Relaxed structures from a DFT study of the reaction N-H* + N-AlCl2* → (N)2AlCl* + HCl (later ligand exchange; following N-H* + AlCl3 → N-AlCl2* + HCl; the grafted Al is bonded to one N and two NH2 of the surface) on AlN(10-10), with one NH2 on each top Al and one H on each top N

They can include metastable forms and reference structures, such as a clean host or a free molecule. Learned potentials proposed many of the starting structures, and made any amorphous part.

A slab (Al48H36N60), relaxed in r2SCAN+rVV10 with the first 72 atoms held:
144
Lattice="10.556 0 0 -4.6852 8.7729 0 0 0 27.5" pbc="T T F"
H 1.182 0.505 6
H 3.919 1.971 6
H 6.657 3.428 6
H -1.161 4.895 6
H 1.577 6.352 6
H 4.315 7.818 6
H 2.739 0.37 6.476
H 5.476 1.83 6.475
H 8.215 3.294 6.476
H 0.396 4.754 6.476
H 3.135 6.218 6.476
H 5.872 7.679 6.476
N 1.778 0.233 6.77
N 4.515 1.695 6.77
N 7.253 3.156 6.77
N -0.566 4.62 6.77
N 2.173 6.081 6.771
N 4.91 7.544 6.77
H 8.093 1.277 7.665
H 0.274 2.738 7.665
H 3.012 4.201 7.665
H 5.75 5.662 7.665
H -2.068 7.125 7.665
H 0.67 8.586 7.665
Al 1.391 0.721 8.49
Al 4.128 2.183 8.49
Al 6.866 3.645 8.49
Al -0.952 5.107 8.49
Al 1.786 6.569 8.49
Al 4.524 8.031 8.49
N 8.298 0.921 8.607
N 0.48 2.384 8.607
N 3.218 3.846 8.607
N 5.956 5.308 8.607
N -1.863 6.77 8.607
N 0.875 8.232 8.607
N 3.023 0.95 9.423
N 5.761 2.412 9.423
N -2.057 3.875 9.423
N 0.681 5.337 9.423
N 3.418 6.799 9.423
N -4.4 8.261 9.423
Al 6.633 0.752 9.457
Al 9.371 2.214 9.457
Al 1.553 3.676 9.457
Al 4.29 5.138 9.457
Al 7.028 6.6 9.457
Al -0.79 8.062 9.457
Al 0.003 0.001 11.213
N 6.924 0.212 11.232
Al 2.741 1.463 11.213
N -0.894 1.674 11.232
Al 5.479 2.925 11.213
N 1.843 3.136 11.232
Al -2.339 4.387 11.213
N 4.581 4.598 11.232
Al 0.398 5.849 11.213
N -3.237 6.06 11.232
Al 3.136 7.311 11.213
N -0.499 7.522 11.232
Al 5.278 0.001 12.131
N 1.648 0.213 12.116
Al 8.016 1.463 12.131
N 4.386 1.676 12.116
Al 0.198 2.925 12.131
N 7.124 3.138 12.116
Al 2.936 4.387 12.131
N -0.694 4.6 12.116
Al 5.673 5.849 12.131
N 2.043 6.062 12.116
Al -2.145 7.311 12.131
N 4.781 7.524 12.116
Al 1.369 0.731 13.905
N 8.295 0.944 13.919
Al 4.107 2.194 13.904
N 0.477 2.407 13.919
Al 6.845 3.656 13.905
N 3.214 3.869 13.92
Al -0.973 5.118 13.906
N 5.952 5.331 13.92
Al 1.764 6.58 13.906
N -1.866 6.793 13.92
Al 4.502 8.042 13.906
N 0.872 8.255 13.919
Al 6.65 0.731 14.821
N 3.015 0.942 14.802
Al -1.168 2.194 14.821
N 5.753 2.405 14.802
Al 1.569 3.657 14.822
N -2.065 3.868 14.804
Al 4.307 5.119 14.823
N 0.672 5.33 14.807
Al -3.511 6.58 14.822
N 3.41 6.791 14.806
Al -0.773 8.042 14.822
N 6.147 8.253 14.804
Al 10.541 0.02 16.578
N 6.933 0.218 16.611
Al 2.723 1.484 16.575
N -0.887 1.681 16.61
Al 5.461 2.946 16.576
N 1.85 3.144 16.612
Al 8.2 4.408 16.579
N 4.588 4.607 16.613
Al 0.381 5.868 16.583
N -3.229 6.068 16.613
Al 3.119 7.331 16.582
N -0.49 7.529 16.611
N 1.651 0.192 17.422
N 4.388 1.654 17.422
N 7.125 3.115 17.422
N -0.692 4.575 17.433
N 2.047 6.039 17.434
N 4.785 7.501 17.433
Al 8.035 1.455 17.54
Al 0.218 2.911 17.546
Al 2.956 4.374 17.546
Al 5.695 5.836 17.547
Al -2.124 7.304 17.542
Al 0.613 8.765 17.542
H 1.445 0.549 18.364
H 4.181 2.008 18.364
H 6.92 3.47 18.365
H -0.899 4.93 18.375
H 1.841 6.396 18.376
H 4.579 7.859 18.374
N 8.412 0.983 19.266
N 0.613 2.41 19.261
N 3.348 3.871 19.262
N 6.091 5.332 19.262
N -1.746 6.827 19.266
N 0.991 8.29 19.267
H 9.374 1.101 19.565
H 1.575 2.549 19.552
H 4.31 4.01 19.554
H 7.051 5.486 19.553
H -0.786 6.965 19.566
H 1.952 8.425 19.566
H 7.815 1.272 20.029
H 0.019 2.665 20.038
H 2.755 4.134 20.037
H 5.495 5.58 20.04
H -2.346 7.112 20.029
H 0.393 8.581 20.028

A slab (Al49Cl2H35N60), relaxed in r2SCAN+rVV10 with the first 72 atoms held:
146
Lattice="10.556 0 0 -4.6852 8.7729 0 0 0 27.5" pbc="T T F"
H 1.182 0.505 6
H 3.919 1.971 6
H 6.657 3.428 6
H -1.161 4.895 6
H 1.577 6.352 6
H 4.315 7.818 6
H 2.739 0.37 6.476
H 5.476 1.83 6.475
H 8.215 3.294 6.476
H 0.396 4.754 6.476
H 3.135 6.218 6.476
H 5.872 7.679 6.476
N 1.778 0.233 6.77
N 4.515 1.695 6.77
N 7.253 3.156 6.77
N -0.566 4.62 6.77
N 2.173 6.081 6.771
N 4.91 7.544 6.77
H 8.093 1.277 7.665
H 0.274 2.738 7.665
H 3.012 4.201 7.665
H 5.75 5.662 7.665
H -2.068 7.125 7.665
H 0.67 8.586 7.665
Al 1.391 0.721 8.49
Al 4.128 2.183 8.49
Al 6.866 3.645 8.49
Al -0.952 5.107 8.49
Al 1.786 6.569 8.49
Al 4.524 8.031 8.49
N 8.298 0.921 8.607
N 0.48 2.384 8.607
N 3.218 3.846 8.607
N 5.956 5.308 8.607
N -1.863 6.77 8.607
N 0.875 8.232 8.607
N 3.023 0.95 9.423
N 5.761 2.412 9.423
N -2.057 3.875 9.423
N 0.681 5.337 9.423
N 3.418 6.799 9.423
N -4.4 8.261 9.423
Al 6.633 0.752 9.457
Al 9.371 2.214 9.457
Al 1.553 3.676 9.457
Al 4.29 5.138 9.457
Al 7.028 6.6 9.457
Al -0.79 8.062 9.457
Al 0.003 0.001 11.213
N 6.924 0.212 11.232
Al 2.741 1.463 11.213
N -0.894 1.674 11.232
Al 5.479 2.925 11.213
N 1.843 3.136 11.232
Al -2.339 4.387 11.213
N 4.581 4.598 11.232
Al 0.398 5.849 11.213
N -3.237 6.06 11.232
Al 3.136 7.311 11.213
N -0.499 7.522 11.232
Al 5.278 0.001 12.131
N 1.648 0.213 12.116
Al 8.016 1.463 12.131
N 4.386 1.676 12.116
Al 0.198 2.925 12.131
N 7.124 3.138 12.116
Al 2.936 4.387 12.131
N -0.694 4.6 12.116
Al 5.673 5.849 12.131
N 2.043 6.062 12.116
Al -2.145 7.311 12.131
N 4.781 7.524 12.116
Al 1.368 0.731 13.905
N 8.293 0.942 13.916
Al 4.108 2.194 13.901
N 0.476 2.407 13.922
Al 6.848 3.658 13.905
N 3.213 3.869 13.92
Al -0.966 5.122 13.909
N 5.95 5.331 13.921
Al 1.765 6.58 13.911
N -1.865 6.792 13.916
Al 4.497 8.04 13.908
N 0.872 8.252 13.92
Al 6.653 0.727 14.818
N 3.019 0.942 14.796
Al 9.381 2.193 14.817
N 5.755 2.402 14.796
Al 1.567 3.66 14.823
N -2.058 3.872 14.798
Al 4.303 5.121 14.821
N 0.678 5.335 14.825
Al -3.51 6.584 14.818
N 3.405 6.793 14.824
Al -0.774 8.036 14.818
N 6.142 8.251 14.797
Al 10.535 0.023 16.571
N 6.931 0.201 16.613
Al 2.723 1.493 16.568
N 9.637 1.669 16.604
Al 5.457 2.955 16.564
N 1.84 3.152 16.613
Al -2.344 4.42 16.57
N 4.577 4.613 16.609
Al 0.421 5.861 16.62
N -3.215 6.076 16.605
Al 3.11 7.3 16.617
N -0.487 7.51 16.611
N 1.648 0.206 17.381
N 4.4 1.647 17.411
N 7.121 3.144 17.387
N -0.681 4.567 17.441
N 4.795 7.5 17.439
Al 7.995 1.478 17.536
Al 0.207 2.873 17.536
Al 2.949 4.374 17.547
Al 5.711 5.822 17.535
Al -2.138 7.335 17.538
Al 0.597 8.768 17.482
N 2.045 6.06 17.577
H 1.432 0.623 18.307
H 4.161 2.046 18.336
H 6.888 3.511 18.323
H -0.819 4.82 18.423
H 4.669 7.76 18.421
N 0.473 2.16 19.192
N 3.362 3.772 19.214
N 6.115 5.259 19.228
N 7.98 1.24 19.339
N -1.895 7.189 19.336
N 0.896 8.22 19.271
Al 1.808 6.551 19.374
H 7.02 5.603 19.535
H -0.377 1.814 19.625
H 4.275 3.991 19.592
H 6.148 0.177 19.717
H -0.026 8.145 19.716
H 8.344 0.477 19.893
H 7.928 2.06 19.929
H 0.993 2.645 19.907
H -1.433 6.467 19.871
H -2.581 7.629 19.936
H 2.722 3.683 19.988
H 5.472 5.484 19.977
Cl 0.546 5.257 20.561
Cl 3.547 6.959 20.595

A slab (Al49Cl2H35N60), relaxed in r2SCAN+rVV10 with the first 72 atoms held:
146
Lattice="10.556 0 0 -4.6852 8.7729 0 0 0 27.5" pbc="T T F"
H 1.182 0.505 6
H 3.919 1.971 6
H 6.657 3.428 6
H -1.161 4.895 6
H 1.577 6.352 6
H 4.315 7.818 6
H 2.739 0.37 6.476
H 5.476 1.83 6.475
H 8.215 3.294 6.476
H 0.396 4.754 6.476
H 3.135 6.218 6.476
H 5.872 7.679 6.476
N 1.778 0.233 6.77
N 4.515 1.695 6.77
N 7.253 3.156 6.77
N -0.566 4.62 6.77
N 2.173 6.081 6.771
N 4.91 7.544 6.77
H 8.093 1.277 7.665
H 0.274 2.738 7.665
H 3.012 4.201 7.665
H 5.75 5.662 7.665
H -2.068 7.125 7.665
H 0.67 8.586 7.665
Al 1.391 0.721 8.49
Al 4.128 2.183 8.49
Al 6.866 3.645 8.49
Al -0.952 5.107 8.49
Al 1.786 6.569 8.49
Al 4.524 8.031 8.49
N 8.298 0.921 8.607
N 0.48 2.384 8.607
N 3.218 3.846 8.607
N 5.956 5.308 8.607
N -1.863 6.77 8.607
N 0.875 8.232 8.607
N 3.023 0.95 9.423
N 5.761 2.412 9.423
N -2.057 3.875 9.423
N 0.681 5.337 9.423
N 3.418 6.799 9.423
N -4.4 8.261 9.423
Al 6.633 0.752 9.457
Al 9.371 2.214 9.457
Al 1.553 3.676 9.457
Al 4.29 5.138 9.457
Al 7.028 6.6 9.457
Al -0.79 8.062 9.457
Al 0.003 0.001 11.213
N 6.924 0.212 11.232
Al 2.741 1.463 11.213
N -0.894 1.674 11.232
Al 5.479 2.925 11.213
N 1.843 3.136 11.232
Al -2.339 4.387 11.213
N 4.581 4.598 11.232
Al 0.398 5.849 11.213
N -3.237 6.06 11.232
Al 3.136 7.311 11.213
N -0.499 7.522 11.232
Al 5.278 0.001 12.131
N 1.648 0.213 12.116
Al 8.016 1.463 12.131
N 4.386 1.676 12.116
Al 0.198 2.925 12.131
N 7.124 3.138 12.116
Al 2.936 4.387 12.131
N -0.694 4.6 12.116
Al 5.673 5.849 12.131
N 2.043 6.062 12.116
Al -2.145 7.311 12.131
N 4.781 7.524 12.116
Al 1.372 0.735 13.905
N 8.296 0.942 13.919
Al 4.109 2.192 13.909
N 0.477 2.408 13.917
Al 6.842 3.657 13.905
N 3.214 3.866 13.921
Al -0.971 5.117 13.909
N 5.948 5.33 13.917
Al 1.766 6.58 13.904
N -1.867 6.789 13.919
Al 4.504 8.04 13.909
N 0.871 8.255 13.918
Al 6.65 0.735 14.813
N 3.015 0.944 14.81
Al -1.167 2.196 14.818
N 5.755 2.407 14.81
Al 1.57 3.652 14.823
N 8.487 3.866 14.801
Al 4.307 5.114 14.823
N 0.681 5.331 14.809
Al 7.039 6.579 14.818
N 3.407 6.787 14.809
Al -0.779 8.042 14.813
N -4.402 8.257 14.801
Al 0.001 0.035 16.574
N 6.925 0.208 16.604
Al 2.752 1.49 16.599
N -0.879 1.687 16.604
Al 5.446 2.929 16.598
N 1.841 3.134 16.613
Al 8.186 4.406 16.574
N 4.587 4.601 16.613
Al 0.391 5.866 16.586
N 7.302 6.056 16.605
Al 3.123 7.325 16.586
N -0.494 7.521 16.604
N 1.668 0.189 17.434
N 7.131 3.106 17.435
N -0.707 4.598 17.399
N 4.787 7.533 17.399
Al 5.263 0.031 17.45
Al 8.05 1.431 17.535
N 4.379 1.686 17.48
Al 0.197 2.945 17.544
Al 2.973 4.318 17.54
Al 5.659 5.862 17.544
N 2.067 6.015 17.474
Al -2.136 7.266 17.535
H -0.864 4.987 18.342
H 4.552 7.878 18.342
H 1.533 0.452 18.416
H 6.988 3.366 18.416
H 1.896 6.335 18.431
N 8.39 0.847 19.234
N -1.84 6.657 19.234
N 0.4 2.789 19.334
N 3.337 3.638 19.268
N 5.675 5.607 19.334
N 0.618 8.731 19.316
Al 4.296 1.843 19.402
H 9.324 1.117 19.533
H -2.587 6.035 19.533
H 2.446 3.554 19.763
H 3.902 4.332 19.763
H 0.096 7.987 19.767
H 1.529 8.752 19.763
H 0.909 2.105 19.877
H -0.287 3.218 19.939
H 5.96 4.804 19.878
H 5.699 6.417 19.939
H 7.786 1.175 19.98
H -1.771 7.34 19.98
Cl 2.727 0.929 20.67
Cl 5.927 2.64 20.67

A slab (Al49ClH34N60), relaxed in r2SCAN+rVV10 with the first 72 atoms held:
144
Lattice="10.556 0 0 -4.6852 8.7729 0 0 0 27.5" pbc="T T F"
H 1.182 0.505 6
H 3.919 1.971 6
H 6.657 3.428 6
H -1.161 4.895 6
H 1.577 6.352 6
H 4.315 7.818 6
H 2.739 0.37 6.476
H 5.476 1.83 6.475
H 8.215 3.294 6.476
H 0.396 4.754 6.476
H 3.135 6.218 6.476
H 5.872 7.679 6.476
N 1.778 0.233 6.77
N 4.515 1.695 6.77
N 7.253 3.156 6.77
N -0.566 4.62 6.77
N 2.173 6.081 6.771
N 4.91 7.544 6.77
H 8.093 1.277 7.665
H 0.274 2.738 7.665
H 3.012 4.201 7.665
H 5.75 5.662 7.665
H -2.068 7.125 7.665
H 0.67 8.586 7.665
Al 1.391 0.721 8.49
Al 4.128 2.183 8.49
Al 6.866 3.645 8.49
Al -0.952 5.107 8.49
Al 1.786 6.569 8.49
Al 4.524 8.031 8.49
N 8.298 0.921 8.607
N 0.48 2.384 8.607
N 3.218 3.846 8.607
N 5.956 5.308 8.607
N -1.863 6.77 8.607
N 0.875 8.232 8.607
N 3.023 0.95 9.423
N 5.761 2.412 9.423
N -2.057 3.875 9.423
N 0.681 5.337 9.423
N 3.418 6.799 9.423
N -4.4 8.261 9.423
Al 6.633 0.752 9.457
Al 9.371 2.214 9.457
Al 1.553 3.676 9.457
Al 4.29 5.138 9.457
Al 7.028 6.6 9.457
Al -0.79 8.062 9.457
Al 0.003 0.001 11.213
N 6.924 0.212 11.232
Al 2.741 1.463 11.213
N -0.894 1.674 11.232
Al 5.479 2.925 11.213
N 1.843 3.136 11.232
Al -2.339 4.387 11.213
N 4.581 4.598 11.232
Al 0.398 5.849 11.213
N -3.237 6.06 11.232
Al 3.136 7.311 11.213
N -0.499 7.522 11.232
Al 5.278 0.001 12.131
N 1.648 0.213 12.116
Al 8.016 1.463 12.131
N 4.386 1.676 12.116
Al 0.198 2.925 12.131
N 7.124 3.138 12.116
Al 2.936 4.387 12.131
N -0.694 4.6 12.116
Al 5.673 5.849 12.131
N 2.043 6.062 12.116
Al -2.145 7.311 12.131
N 4.781 7.524 12.116
Al 1.363 0.736 13.901
N 8.299 0.945 13.925
Al 4.11 2.186 13.903
N 0.467 2.413 13.932
Al 6.852 3.659 13.903
N 3.216 3.866 13.92
Al -0.976 5.109 13.927
N 5.96 5.336 13.905
Al 1.761 6.575 13.909
N -1.856 6.79 13.913
Al 4.496 8.044 13.905
N 0.877 8.25 13.919
Al 6.652 0.726 14.83
N 3.002 0.935 14.781
Al 9.372 2.204 14.836
N 5.773 2.401 14.76
Al 1.578 3.651 14.829
Al 4.317 5.124 14.798
N 0.677 5.322 14.83
Al -3.505 6.581 14.793
N 3.404 6.79 14.81
Al -0.766 8.048 14.811
N 6.144 8.256 14.802
N 8.475 3.871 14.854
Al 5.452 2.874 16.541
Al 10.519 0.052 16.562
N 6.931 0.21 16.628
Al 2.79 1.487 16.581
N 9.638 1.711 16.643
N 1.869 3.144 16.631
N 4.648 4.62 16.56
Al 0.404 5.852 16.612
N -3.208 6.072 16.577
Al 3.116 7.327 16.593
N -0.479 7.507 16.605
Al 8.129 4.355 16.666
N 1.643 0.204 17.4
N 4.393 1.659 17.376
Al -2.135 7.335 17.412
N 4.791 7.52 17.41
Al 5.253 0.061 17.535
Al 0.232 2.913 17.539
Al 3.072 4.309 17.504
N -0.712 4.578 17.469
Al 5.72 5.898 17.489
N 2.102 5.972 17.49
Al 7.979 1.479 17.602
N 6.999 3.134 17.613
H 1.459 0.59 18.334
H 4.554 7.893 18.342
H 1.871 6.336 18.421
H -0.817 4.809 18.457
N 8.463 0.811 19.247
N 3.876 3.721 19.177
Al 5.938 3.658 19.166
N 6.198 5.459 19.217
N 0.623 2.469 19.283
H 3.62 2.744 19.316
N -1.992 6.947 19.319
N 0.82 8.166 19.26
H 9.434 0.922 19.516
H -2.732 6.198 19.49
H 1.796 8.176 19.548
H -1.037 6.736 19.619
H 1.477 2.82 19.696
H 5.657 5.915 19.949
H -2.277 7.748 19.876
H -0.092 2.54 19.997
H 3.631 4.225 20.03
H 0.37 8.738 19.971
H 7.906 1.056 20.056
Cl 6.223 2.566 21.008

A slab (Al49ClH34N60), relaxed in r2SCAN+rVV10 with the first 72 atoms held:
144
Lattice="10.556 0 0 -4.6852 8.7729 0 0 0 27.5" pbc="T T F"
H 1.182 0.505 6
H 3.919 1.971 6
H 6.657 3.428 6
H -1.161 4.895 6
H 1.577 6.352 6
H 4.315 7.818 6
H 2.739 0.37 6.476
H 5.476 1.83 6.475
H 8.215 3.294 6.476
H 0.396 4.754 6.476
H 3.135 6.218 6.476
H 5.872 7.679 6.476
N 1.778 0.233 6.77
N 4.515 1.695 6.77
N 7.253 3.156 6.77
N -0.566 4.62 6.77
N 2.173 6.081 6.771
N 4.91 7.544 6.77
H 8.093 1.277 7.665
H 0.274 2.738 7.665
H 3.012 4.201 7.665
H 5.75 5.662 7.665
H -2.068 7.125 7.665
H 0.67 8.586 7.665
Al 1.391 0.721 8.49
Al 4.128 2.183 8.49
Al 6.866 3.645 8.49
Al -0.952 5.107 8.49
Al 1.786 6.569 8.49
Al 4.524 8.031 8.49
N 8.298 0.921 8.607
N 0.48 2.384 8.607
N 3.218 3.846 8.607
N 5.956 5.308 8.607
N -1.863 6.77 8.607
N 0.875 8.232 8.607
N 3.023 0.95 9.423
N 5.761 2.412 9.423
N -2.057 3.875 9.423
N 0.681 5.337 9.423
N 3.418 6.799 9.423
N -4.4 8.261 9.423
Al 6.633 0.752 9.457
Al 9.371 2.214 9.457
Al 1.553 3.676 9.457
Al 4.29 5.138 9.457
Al 7.028 6.6 9.457
Al -0.79 8.062 9.457
Al 0.003 0.001 11.213
N 6.924 0.212 11.232
Al 2.741 1.463 11.213
N -0.894 1.674 11.232
Al 5.479 2.925 11.213
N 1.843 3.136 11.232
Al -2.339 4.387 11.213
N 4.581 4.598 11.232
Al 0.398 5.849 11.213
N -3.237 6.06 11.232
Al 3.136 7.311 11.213
N -0.499 7.522 11.232
Al 5.278 0.001 12.131
N 1.648 0.213 12.116
Al 8.016 1.463 12.131
N 4.386 1.676 12.116
Al 0.198 2.925 12.131
N 7.124 3.138 12.116
Al 2.936 4.387 12.131
N -0.694 4.6 12.116
Al 5.673 5.849 12.131
N 2.043 6.062 12.116
Al -2.145 7.311 12.131
N 4.781 7.524 12.116
Al 1.384 0.731 13.929
N 8.292 0.937 13.917
Al 4.102 2.193 13.905
N 0.475 2.396 13.914
Al 6.851 3.653 13.896
N 3.202 3.865 13.909
Al -0.969 5.128 13.899
N 5.952 5.326 13.916
Al 1.764 6.585 13.905
N -1.872 6.801 13.934
Al 4.511 8.045 13.908
N 0.861 8.25 13.922
Al 6.647 0.717 14.822
Al 9.388 2.18 14.814
N 5.758 2.391 14.772
Al 1.557 3.646 14.81
N -2.05 3.866 14.778
Al 4.295 5.121 14.791
N 0.674 5.337 14.806
Al 7.034 6.57 14.837
N 3.414 6.801 14.803
Al -0.782 8.059 14.842
N -4.399 8.248 14.823
N 3.027 0.966 14.859
Al 5.483 2.927 16.529
Al -2.341 4.411 16.541
N 6.906 0.205 16.617
N 9.667 1.638 16.598
N 1.814 3.123 16.598
N 4.532 4.566 16.551
Al 0.372 5.915 16.571
N 7.284 6.037 16.636
Al 3.135 7.338 16.586
N -0.525 7.569 16.645
Al -4.677 8.763 16.61
Al 2.804 1.517 16.679
N 7.185 3.092 17.33
Al 2.875 4.397 17.44
N -0.678 4.599 17.4
N 2.043 6.061 17.412
N 1.68 0.212 17.473
Al 8.027 1.427 17.525
Al 0.168 2.901 17.51
N 4.813 7.445 17.48
Al 5.266 0.05 17.614
N 4.458 1.809 17.641
Al 5.637 5.707 17.592
Al -2.169 7.276 17.562
H 6.949 3.495 18.254
H -0.891 4.948 18.343
H 1.857 6.466 18.344
H 1.502 0.509 18.437
H 4.605 7.848 18.404
N 5.601 4.619 19.086
N 8.212 0.837 19.244
Al 4.633 3.007 19.224
N 2.912 3.772 19.239
N 0.812 8.02 19.248
N 0.332 2.442 19.282
N -2.049 6.65 19.277
H 2.114 3.14 19.423
H 0.134 7.298 19.469
H 7.542 0.141 19.553
H -0.151 1.594 19.564
H -2.704 5.939 19.581
H 2.902 4.508 19.938
H 8.321 1.491 20.008
H 0.11 3.131 19.991
H 5.927 4.905 20.004
H -1.873 7.256 20.067
H 0.874 8.609 20.07
Cl 5.108 2.046 21.081

A slab (Al49ClH34N60), relaxed in r2SCAN+rVV10 with the first 72 atoms held:
144
Lattice="10.556 0 0 -4.6852 8.7729 0 0 0 27.5" pbc="T T F"
H 1.182 0.505 6
H 3.919 1.971 6
H 6.657 3.428 6
H -1.161 4.895 6
H 1.577 6.352 6
H 4.315 7.818 6
H 2.739 0.37 6.476
H 5.476 1.83 6.475
H 8.215 3.294 6.476
H 0.396 4.754 6.476
H 3.135 6.218 6.476
H 5.872 7.679 6.476
N 1.778 0.233 6.77
N 4.515 1.695 6.77
N 7.253 3.156 6.77
N -0.566 4.62 6.77
N 2.173 6.081 6.771
N 4.91 7.544 6.77
H 8.093 1.277 7.665
H 0.274 2.738 7.665
H 3.012 4.201 7.665
H 5.75 5.662 7.665
H -2.068 7.125 7.665
H 0.67 8.586 7.665
Al 1.391 0.721 8.49
Al 4.128 2.183 8.49
Al 6.866 3.645 8.49
Al -0.952 5.107 8.49
Al 1.786 6.569 8.49
Al 4.524 8.031 8.49
N 8.298 0.921 8.607
N 0.48 2.384 8.607
N 3.218 3.846 8.607
N 5.956 5.308 8.607
N -1.863 6.77 8.607
N 0.875 8.232 8.607
N 3.023 0.95 9.423
N 5.761 2.412 9.423
N -2.057 3.875 9.423
N 0.681 5.337 9.423
N 3.418 6.799 9.423
N -4.4 8.261 9.423
Al 6.633 0.752 9.457
Al 9.371 2.214 9.457
Al 1.553 3.676 9.457
Al 4.29 5.138 9.457
Al 7.028 6.6 9.457
Al -0.79 8.062 9.457
Al 0.003 0.001 11.213
N 6.924 0.212 11.232
Al 2.741 1.463 11.213
N -0.894 1.674 11.232
Al 5.479 2.925 11.213
N 1.843 3.136 11.232
Al -2.339 4.387 11.213
N 4.581 4.598 11.232
Al 0.398 5.849 11.213
N -3.237 6.06 11.232
Al 3.136 7.311 11.213
N -0.499 7.522 11.232
Al 5.278 0.001 12.131
N 1.648 0.213 12.116
Al 8.016 1.463 12.131
N 4.386 1.676 12.116
Al 0.198 2.925 12.131
N 7.124 3.138 12.116
Al 2.936 4.387 12.131
N -0.694 4.6 12.116
Al 5.673 5.849 12.131
N 2.043 6.062 12.116
Al -2.145 7.311 12.131
N 4.781 7.524 12.116
Al 1.371 0.735 13.9
N 8.289 0.938 13.926
Al 4.113 2.191 13.904
N 0.472 2.408 13.921
Al 6.852 3.664 13.895
N 3.214 3.865 13.922
Al -0.968 5.12 13.911
N 5.948 5.334 13.919
Al 1.762 6.582 13.905
N -1.868 6.788 13.921
Al 4.502 8.04 13.91
N 0.866 8.252 13.919
Al 6.64 0.722 14.831
N 3.013 0.94 14.796
Al 9.38 2.196 14.818
N 5.774 2.409 14.776
Al 1.567 3.655 14.824
N -2.065 3.872 14.806
Al 4.301 5.121 14.817
N 0.682 5.332 14.817
Al -3.514 6.58 14.826
N 3.4 6.789 14.811
Al -0.778 8.036 14.824
N -4.4 8.257 14.797
Al 5.479 2.96 16.535
Al 0 0.035 16.564
N 6.885 0.183 16.637
Al 2.756 1.504 16.571
N 9.653 1.676 16.606
N 1.827 3.139 16.618
Al -2.355 4.419 16.582
N 4.588 4.61 16.605
Al 0.399 5.859 16.601
N 7.301 6.063 16.62
Al 3.112 7.318 16.593
N -0.498 7.505 16.612
N 1.676 0.204 17.428
N 4.401 1.75 17.367
N 7.142 3.115 17.427
N -0.687 4.583 17.427
N 4.783 7.546 17.384
Al 5.197 0.037 17.53
Al 8.019 1.413 17.539
Al 0.175 2.915 17.529
Al 5.643 5.878 17.539
N 2.083 5.987 17.505
Al 2.998 4.288 17.556
Al -2.128 7.276 17.565
H -0.926 4.999 18.347
H 4.568 7.927 18.319
H 1.537 0.493 18.398
H 6.989 3.386 18.404
H 1.914 6.33 18.455
N 8.264 0.776 19.239
N -1.909 6.6 19.241
N 4.871 0.148 19.324
Al 4.474 1.926 19.252
N 0.401 2.531 19.319
N 3.185 3.416 19.289
N 5.518 5.629 19.324
H 2.223 3.075 19.507
H 7.391 0.463 19.655
H 0.179 1.61 19.676
H -2.721 6.196 19.694
H 8.661 1.41 19.922
H 5.789 4.846 19.902
H 5.433 6.444 19.916
H -1.399 7.172 19.901
H -0.008 3.188 19.974
H 3.461 4.062 20.026
H 0.506 8.422 20.141
Cl 5.87 2.765 20.74
